Relaxed structures: PbTiO3/KTa0.5Sb0.5O3 on Ba0.5Pb0.5TiO3(001)

Each layer is strained to the substrate's lattice, and an alloy is one ordered cell. In a superlattice, the layers' middles were held while the interfaces relaxed.

A superlattice of the two layers (K11O72Pb13Sb5Ta6Ti13), relaxed in r2SCAN:
120
Lattice="5.606 0 0 0 5.606 0 -0.0014 0 47.2738" pbc="T T T"
O 4.191 1.357 -0.003
O 4.21 4.149 0.001
Ta 5.603 0.073 0.062
Ti 2.805 2.915 0.091
K 2.802 0.022 1.992
K 0 2.815 1.99
O 2.795 2.804 2
O 0.009 5.592 2.017
Sb 0 0 4
O 1.4 1.4 3.984
O 4.206 1.401 3.979
Ta 2.802 2.805 3.978
O 1.401 4.206 3.99
O 4.205 4.206 3.984
K 2.803 0.001 5.972
O 5.604 0.001 5.974
K -0.001 2.803 5.972
O 2.804 2.801 5.975
Ta -0.001 0 7.954
O 1.401 1.402 7.954
O 4.204 1.402 7.954
Sb 2.802 2.803 7.954
O 1.401 4.204 7.954
O 4.204 4.204 7.954
O -0.001 0 9.942
K 2.802 0 9.943
K -0.001 2.803 9.943
O 2.802 2.803 9.944
Sb -0.001 0 11.932
O 1.401 1.401 11.932
O 4.204 1.401 11.932
Ta 2.802 2.803 11.932
O 1.401 4.205 11.932
O 4.204 4.205 11.932
O -0.001 0 13.921
K 2.802 0 13.92
K -0.001 2.803 13.92
O 2.802 2.803 13.92
Ta 0 0.003 15.901
O 1.4 1.403 15.901
O 4.204 1.403 15.903
Sb 2.802 2.805 15.902
O 1.4 4.208 15.901
O 4.205 4.208 15.903
O 0.003 0.008 17.892
K -0.001 2.81 17.884
O 2.798 2.807 17.879
K 2.802 5.604 17.882
Sb -0.001 0.002 19.872
O 1.402 1.409 19.879
O 4.202 1.409 19.866
Ta 2.804 2.787 19.874
O 1.41 4.222 19.882
O 4.194 4.221 19.868
O 5.583 0.01 21.839
O 2.816 2.877 21.839
K 0 2.774 21.911
Pb 2.814 5.438 22.043
O 1.415 1.444 23.821
Ti 2.8 2.645 23.833
O 1.425 4.293 23.804
O 4.175 4.302 23.843
Ti 0.007 5.487 23.818
O 4.196 1.455 23.865
O 0.049 0.093 25.773
Pb 0.009 2.544 25.766
O 2.749 2.911 25.78
Pb 2.797 5.353 25.785
O 4.223 1.476 27.681
Ti 2.814 2.661 27.738
O 4.19 4.275 27.691
Ti 5.595 5.463 27.738
O 1.386 1.481 27.79
O 1.413 4.282 27.801
O 5.5 0.078 29.689
Pb 0.01 2.62 29.69
O 2.908 2.876 29.69
Pb 2.79 5.423 29.697
O 1.398 1.404 31.542
O 1.402 4.207 31.542
Ti -0.001 0 31.644
Ti 2.802 2.803 31.644
O 4.201 1.399 31.745
O 4.205 4.202 31.745
O 0.135 0 33.597
O 2.665 2.803 33.597
Pb 5.594 2.802 33.597
Pb 2.812 5.605 33.597
O 4.201 1.399 35.45
O 4.205 4.202 35.45
Ti -0.001 0 35.551
Ti 2.802 2.803 35.551
O 1.398 1.404 35.652
O 1.402 4.207 35.652
Pb 2.791 0.001 37.505
O 5.468 0 37.505
Pb 0.009 2.804 37.505
O 2.938 2.803 37.505
Ti 5.594 0.115 39.44
O 1.41 1.322 39.375
O 1.386 4.127 39.379
O 4.197 1.338 39.522
Ti 2.816 2.922 39.461
O 4.211 4.144 39.523
Pb 2.797 0.257 41.409
O 2.724 2.689 41.411
Pb 0.017 3.045 41.408
O 0.071 5.502 41.413
Ti 0.003 0.131 43.339
O 4.189 1.312 43.333
O 4.227 4.119 43.332
O 1.411 1.317 43.405
Ti 2.8 2.949 43.397
O 1.377 4.122 43.4
Pb 2.801 0.258 45.313
O 2.837 2.7 45.315
Pb 5.598 3.006 45.303
O 5.573 5.503 45.328
O 1.414 1.355 47.243
O 1.394 4.148 47.248
